Relaxed surfaces of ZnGeGa4BeSnP8 (P-42m)

Miller indices refer to the conventional cell with roughly a = 5.4 Å, c = 10.9 Å. A slab's termination, or an adsorbate's site, needn't be the most stable one. Unless it was free, the lattice is the bulk crystal's, which may come from another functional.

A (110) slab (3 Be, 12 Ga, 3 Ge, 24 P, 3 Sn and 3 Zn atoms), relaxed in r2SCAN with the first 16 atoms held:
48
Lattice="7.6961 0 0 0 10.8362 0 0 0 24.1004" pbc="T T F"
Zn 0 0 10.988
Ge 3.848 0 10.988
P 1.724 4.071 10.988
P 5.972 4.071 10.988
Be 0 5.418 10.988
Sn 3.848 5.418 10.988
P 1.939 9.494 10.988
P 5.757 9.494 10.988
P 0 6.765 12.712
P 0 1.342 12.927
P 3.848 1.342 12.897
Ga 1.924 2.706 12.912
Ga 5.772 2.706 12.912
Ga 1.924 8.13 12.912
Ga 5.772 8.13 12.912
P 3.848 6.765 13.112
P 2.122 3.955 6.982
P 5.574 3.955 6.982
P 1.871 9.353 6.961
P 5.825 9.353 6.961
Sn 0 5.075 7.529
Zn 3.848 10.469 7.521
Be 3.848 5.08 7.571
Ge 0 10.456 7.574
P 3.848 6.774 8.853
P 0 1.373 9.043
Ga 1.938 2.733 9.014
Ga 5.758 2.733 9.014
Ga 1.934 8.156 9.014
Ga 5.762 8.156 9.014
P 3.848 1.355 9.075
P 0 6.822 9.298
P 2.137 4.087 14.835
P 5.559 4.087 14.835
P 1.935 9.529 14.832
P 5.761 9.529 14.832
Zn 3.848 0.089 14.943
Sn 0 5.401 14.864
Be 3.848 5.464 14.906
Ge 0 10.833 14.866
Ga 1.953 7.775 16.35
Ga 5.743 7.775 16.35
Ga 2.009 2.334 16.36
Ga 5.687 2.334 16.36
P 3.848 6.582 16.818
P 0 1.211 16.859
P 0 6.692 17.041
P 3.848 1.199 17.081

A (103) slab (8 Be, 32 Ga, 8 Ge, 64 P, 8 Sn and 8 Zn atoms), relaxed in r2SCAN:
128
Lattice="10.8839 0 0 0 19.5949 0 0 0 26.3179" pbc="T T F"
P 9.472 4.88 7.336
P 1.291 14.579 7.39
P 4.77 4.265 7.836
Ge 1.998 12.431 7.827
P 7.546 14.025 7.811
Be 10.753 3.449 7.891
Sn 8.238 0.667 8.146
P 3.932 8.409 8.064
P 9.422 8.723 8.092
P 1.097 18.201 8.105
P 6.63 18.19 8.127
Ga 10.566 6.689 8.284
Ga 2.48 16.321 8.308
Ga 5.222 6.496 8.427
Ga 7.93 16.304 8.361
Zn 10.674 10.638 8.694
Sn 2.485 0.394 8.922
P 6.39 3.003 8.858
Zn 5.117 10.199 8.921
P 4.098 12.332 8.895
P 9.159 12.78 8.897
P 1.368 2.646 9.026
Ga 8.162 4.524 9.297
Ga 5.646 14.126 9.342
Ga 2.961 4.406 9.433
Ga 10.856 14.331 9.39
P 4.366 16.184 9.646
P 1.477 6.291 9.735
P 9.78 16.371 9.779
P 6.978 6.462 9.888
Be 5.58 17.994 10.032
Ge 2.747 8.234 10.064
Ge 8.284 8.368 10.09
Be 0.038 18.157 10.171
P 9.585 0.257 10.467
P 1.38 10.148 10.465
P 6.853 10.164 10.488
P 4.332 0.19 10.559
Ga 5.448 2.304 10.896
Ga 2.802 12 10.898
Ga 8.157 12.105 10.916
Ga 10.833 2.169 10.956
P 9.51 4.101 11.216
P 1.263 13.767 11.315
P 4.097 4.131 11.448
P 6.662 13.817 11.461
Zn 0.055 5.94 11.633
Sn 2.799 15.746 11.645
Zn 5.482 6.053 11.701
Sn 8.218 15.796 11.701
P 1.298 17.784 11.94
P 6.695 17.776 11.93
P 4.056 7.91 12.019
P 9.604 7.877 11.981
Ga 8.207 19.551 12.347
Ga 0.068 9.748 12.402
Ga 5.505 9.744 12.4
Ga 2.809 19.532 12.44
P 9.697 11.746 12.668
P 4.3 11.77 12.704
P 1.42 1.827 12.771
P 6.821 1.844 12.753
Ge 8.154 3.727 13.073
Be 0.029 13.5 13.092
Ge 2.712 3.724 13.245
Be 5.471 13.546 13.226
P 6.862 5.624 13.546
P 1.379 5.607 13.565
P 4.255 15.299 13.65
P 9.742 15.276 13.614
Ga 8.251 7.514 13.878
Ga 0.063 17.302 13.917
Ga 5.51 17.298 13.916
Ga 2.765 7.494 13.971
P 9.498 19.136 14.299
P 4.162 19.169 14.337
P 1.253 9.27 14.388
P 6.74 9.262 14.378
Zn 0.04 1.398 14.617
Sn 2.776 11.25 14.616
Zn 5.497 1.511 14.685
Sn 8.241 11.299 14.673
P 9.539 3.32 14.87
P 1.22 13.229 14.857
P 6.705 13.279 15.003
P 4.068 3.35 15.102
Ga 0.006 5.147 15.422
Ga 5.391 5.282 15.362
Ga 2.715 14.941 15.402
Ga 8.244 15.046 15.42
P 9.774 7.261 15.759
P 1.411 16.882 15.83
P 4.143 7.194 15.851
P 6.822 16.898 15.853
Be 5.48 8.889 16.147
Ge 2.842 18.678 16.228
Be 0.138 9.052 16.286
Ge 8.189 18.812 16.253
P 1.536 0.989 16.43
P 4.338 10.675 16.539
P 6.919 1.16 16.583
P 9.808 10.862 16.672
Ga 8.403 3.045 16.885
Ga 5.414 12.715 16.928
Ga 2.72 2.927 17.021
Ga 0.204 12.919 16.976
P 6.81 4.805 17.292
Sn 7.927 7.057 17.396
P 3.717 14.266 17.42
P 9.54 14.714 17.423
Zn 10.559 16.847 17.397
P 0.948 4.448 17.46
Zn 5.232 16.408 17.624
Ga 10.664 0.955 17.891
Ga 5.125 0.763 18.034
Ga 2.488 10.741 17.957
Ga 7.922 10.725 18.01
Sn 2.796 6.784 18.172
P 6.538 8.845 18.213
P 1.188 8.856 18.191
P 3.98 18.323 18.226
P 9.374 18.637 18.254
Be 5.311 4.002 18.427
P 10.212 3.186 18.482
P 2.104 13.021 18.507
Ge 7.44 14.615 18.491
P 6.733 12.467 18.928
P 4.03 2.571 18.981

A (102) slab (3 Be, 12 Ga, 3 Ge, 24 P, 3 Sn and 3 Zn atoms), relaxed in r2SCAN with the first 16 atoms held:
48
Lattice="5.442 0 0 0 15.3585 0 0 0 24.0788" pbc="T T F"
P 1.219 0.053 10.98
Ga 2.721 1.88 11.087
P 1.371 3.814 11.086
Ge 2.721 5.717 11.085
P 1.371 7.621 11.084
Ga 2.721 9.555 11.083
Sn 2.721 13.397 11.085
P 1.219 11.382 11.191
P 4.223 9.654 12.911
P 4.071 1.87 13.021
Zn 0 3.789 13.005
P 4.071 5.708 12.989
Ga 0 7.627 13.003
Be 0 11.468 13.005
Ga 0 15.31 13.007
P 4.223 13.282 13.099
P 1.142 3.898 7
P 1.272 7.708 6.967
P 1.26 11.424 7.079
P 1.073 15.198 7.108
Sn 2.418 1.836 7.575
Ga 2.363 5.781 7.635
Ge 2.406 9.533 7.647
Ga 2.396 13.381 7.656
P 4.241 13.515 9.029
Ga 0.021 3.801 9.146
P 4.101 5.734 9.149
Zn 0.064 7.636 9.116
P 4.11 9.544 9.139
Be 0.045 15.319 9.125
P 4.257 1.764 9.232
Ga 0.005 11.489 9.151
P 1.272 11.567 14.777
P 1.395 3.775 14.892
P 1.382 15.31 14.926
Ge 2.719 1.859 14.993
Ga 2.749 5.701 15.027
P 1.243 7.517 14.989
Sn 2.732 9.533 15.004
Ga 2.772 13.393 15.042
Ga 5.053 3.846 16.394
Be 5.108 7.619 16.399
Ga 5.063 11.462 16.44
Zn 5.066 15.273 16.47
P 3.918 1.897 16.945
P 4.078 5.844 16.919
P 4.139 9.423 17.043
P 3.932 13.348 17.062

A (111) slab (3 Be, 12 Ga, 3 Ge, 24 P, 3 Sn and 3 Zn atoms), relaxed in r2SCAN with the first 20 atoms held:
48
Lattice="7.6961 0 0 3.8481 11.4992 0 0 0 24.7003" pbc="T T F"
Ga 5.772 10.83 10.308
Ga 9.62 10.83 10.308
P 5.757 6.371 10.766
P 9.635 6.371 10.766
Ge 3.848 7.636 11.215
Zn 7.696 7.636 11.215
P 7.696 3.223 11.477
P 3.848 3.089 11.855
Ga 1.924 4.442 12.123
Ga 5.772 4.442 12.123
P 5.972 11.473 12.578
P 9.42 11.473 12.578
Be 3.848 1.243 13.028
Sn 7.696 1.243 13.028
P 3.848 8.262 13.463
P 7.696 8.252 13.492
Ga 5.772 9.543 13.934
Ga 9.62 9.543 13.934
P 1.909 5.084 14.392
P 5.787 5.084 14.392
P 5.832 7.477 7.007
P 9.56 7.477 7.007
P 3.848 4.359 7.747
Ge 7.696 8.312 7.948
Zn 3.848 8.352 7.885
Ga 1.991 5.597 8.477
Ga 5.705 5.597 8.477
P 7.696 4.329 8.705
P 1.748 1.149 8.892
P 5.948 1.149 8.892
Be 7.696 2.317 9.345
Sn 3.848 2.428 9.342
P 3.848 9.531 9.9
P 7.696 9.557 9.884
Ge 7.696 6.349 14.892
Zn 3.848 6.383 14.946
P 3.848 1.744 15.247
Ga 1.941 3.02 15.354
Ga 5.756 3.02 15.354
P 7.696 1.756 15.64
P 5.685 10.188 16.248
P 9.708 10.188 16.248
Be 3.848 11.181 16.251
Ga 5.667 8.011 17.036
Ga 9.725 8.011 17.036
P 7.696 6.797 17.175
Sn 3.848 0.031 17.272
P 3.848 6.674 17.345
